Relaxed surfaces of TaNbO4 (C2/m)

Miller indices refer to the conventional cell with roughly a = 13.2 Å, b = 3.9 Å, c = 6.8 Å, beta = 111.5°. A slab's termination, or an adsorbate's site, needn't be the most stable one. Unless it was free, the lattice is the bulk crystal's, which may come from another functional.

A (110) slab with H added as an adsorbate (1 H, 4 Nb, 16 O and 4 Ta atoms, net moment 1 μB), relaxed in r2SCAN with the first 9 atoms held:
25
Lattice="-2.4882 6.4072 0 -6.8738 0 0 0 0 21.2416" pbc="T T F"
O -3.144 1.142 6.167
O -5.627 2.223 6.661
Ta -3.448 2.828 6.919
O -1.791 3.593 6.909
O -4.591 4.49 6.897
Nb -6.594 4.119 7.259
Nb -5.344 6.242 7.74
O -0.858 0.416 7.838
O -7.467 6.004 7.76
Ta -6.091 1.087 8.126
O -3.608 2.024 8.617
O -6.508 3.048 8.918
O -5.423 6.222 9.789
O -5.677 1.025 10.166
Ta -3.402 1.748 10.662
Nb -6.574 2.99 10.931
O -1.709 2.31 10.951
O -4.45 3.31 11.019
O -7.491 4.744 11.473
Nb -5.381 5.162 11.459
Ta -8.59 6.247 11.768
O -3.424 5.639 12.007
O -3.835 0.6 12.12
O -6.297 1.772 12.641
H -5.548 1.939 13.223

A (110) slab with H added as an adsorbate (1 H, 4 Nb, 16 O and 4 Ta atoms, net moment 1 μB), relaxed in r2SCAN with the first 9 atoms held:
25
Lattice="-2.4882 6.4072 0 -6.8738 0 0 0 0 21.2416" pbc="T T F"
O -3.144 1.142 6.167
O -5.627 2.223 6.661
Ta -3.448 2.828 6.919
O -1.791 3.593 6.909
O -4.591 4.49 6.897
Nb -6.594 4.119 7.259
Nb -5.344 6.242 7.74
O -0.858 0.416 7.838
O -7.467 6.004 7.76
Ta -6.095 1.082 8.11
O -3.632 2.065 8.622
O -6.529 3.002 8.94
O -5.348 6.324 9.775
O -5.679 0.912 10.12
Ta -3.373 1.732 10.643
Nb -6.622 2.94 10.949
O -1.737 2.439 10.955
O -4.514 3.242 11.012
Nb -5.304 5.12 11.44
O -3.133 5.523 11.642
Ta -8.358 6.288 11.782
O -3.803 0.577 12.104
O -6.339 1.567 12.468
O -7.255 4.588 12.517
H -7.275 4.272 13.43

A (110) slab with H added as an adsorbate (1 H, 4 Nb, 16 O and 4 Ta atoms, net moment 1 μB), relaxed in r2SCAN with the first 9 atoms held:
25
Lattice="-2.4882 6.4072 0 -6.8738 0 0 0 0 21.2416" pbc="T T F"
O -3.144 1.142 6.167
O -5.627 2.223 6.661
Ta -3.448 2.828 6.919
O -1.791 3.593 6.909
O -4.591 4.49 6.897
Nb -6.594 4.119 7.259
Nb -5.344 6.242 7.74
O -0.858 0.416 7.838
O -7.467 6.004 7.76
Ta -6.099 1.097 8.101
O -3.567 2.057 8.624
O -6.462 3.014 8.956
O -5.447 6.257 9.813
O -5.659 0.885 10.108
Ta -3.221 1.7 10.581
O -1.595 2.332 10.925
Nb -6.465 2.898 11.047
O -4.34 3.17 11.031
Nb -5.157 4.987 11.513
O -7.271 4.752 11.596
O -3.177 5.57 11.664
Ta -8.415 6.314 11.714
O -3.625 0.588 12.255
O -6.102 1.541 12.637
H -3.653 1.04 13.102

A (110) slab with H added as an adsorbate (1 H, 4 Nb, 16 O and 4 Ta atoms, net moment 1 μB), relaxed in r2SCAN with the first 9 atoms held:
25
Lattice="-2.4882 6.4072 0 -6.8738 0 0 0 0 21.2416" pbc="T T F"
O -3.144 1.142 6.167
O -5.627 2.223 6.661
Ta -3.448 2.828 6.919
O -1.791 3.593 6.909
O -4.591 4.49 6.897
Nb -6.594 4.119 7.259
Nb -5.344 6.242 7.74
O -0.858 0.416 7.838
O -7.467 6.004 7.76
Ta -6.089 1.083 8.138
O -3.634 2.037 8.602
O -6.551 3.032 8.929
O -5.412 6.285 9.797
O -5.65 0.992 10.136
Ta -3.479 1.83 10.644
O -1.785 2.432 10.856
Nb -6.665 2.989 10.94
O -4.514 3.406 10.959
Nb -5.361 5.255 11.446
O -7.423 4.826 11.507
O -3.357 5.759 11.863
Ta -8.536 6.4 11.978
O -3.808 0.685 12.106
O -6.399 1.879 12.437
H -8.193 6.115 13.691

A (110) slab with H added as an adsorbate (1 H, 4 Nb, 16 O and 4 Ta atoms, net moment 1 μB), relaxed in r2SCAN with the first 9 atoms held:
25
Lattice="-2.4882 6.4072 0 -6.8738 0 0 0 0 21.2416" pbc="T T F"
O -3.144 1.142 6.167
O -5.627 2.223 6.661
Ta -3.448 2.828 6.919
O -1.791 3.593 6.909
O -4.591 4.49 6.897
Nb -6.594 4.119 7.259
Nb -5.344 6.242 7.74
O -0.858 0.416 7.838
O -7.467 6.004 7.76
Ta -6.093 1.082 8.136
O -3.617 2.016 8.613
O -6.521 3.034 8.906
O -5.401 6.226 9.802
O -5.71 1.009 10.177
Ta -3.381 1.749 10.641
O -1.694 2.323 10.898
Nb -6.557 2.997 10.925
O -4.437 3.292 11.028
Nb -5.38 5.154 11.472
O -7.462 4.715 11.579
Ta -8.559 6.24 11.795
O -3.398 5.649 12.002
O -3.831 0.597 12.097
O -6.307 1.781 12.634
H -5.6 1.961 13.261

A (110) slab (4 Nb, 16 O and 4 Ta atoms), relaxed in r2SCAN with the first 9 atoms held:
24
Lattice="-2.4882 6.4072 0 -6.8738 0 0 0 0 21.2416" pbc="T T F"
O -3.144 1.142 6.167
O -5.627 2.223 6.661
Ta -3.448 2.828 6.919
O -1.791 3.593 6.909
O -4.591 4.49 6.897
Nb -6.594 4.119 7.259
Nb -5.344 6.242 7.74
O -0.858 0.416 7.838
O -7.467 6.004 7.76
Ta -6.099 1.086 8.114
O -3.617 2.025 8.612
O -6.507 3.016 8.938
O -5.343 6.289 9.802
O -5.747 0.869 10.126
Ta -3.265 1.812 10.626
O -1.633 2.485 10.901
Nb -6.508 3.064 11
O -4.385 3.302 10.979
Nb -5.259 5.188 11.481
Ta -5.915 0.07 11.821
O -7.261 4.815 11.84
O -3.186 5.712 11.832
O -3.737 0.676 12.081
O -6.22 1.758 12.57
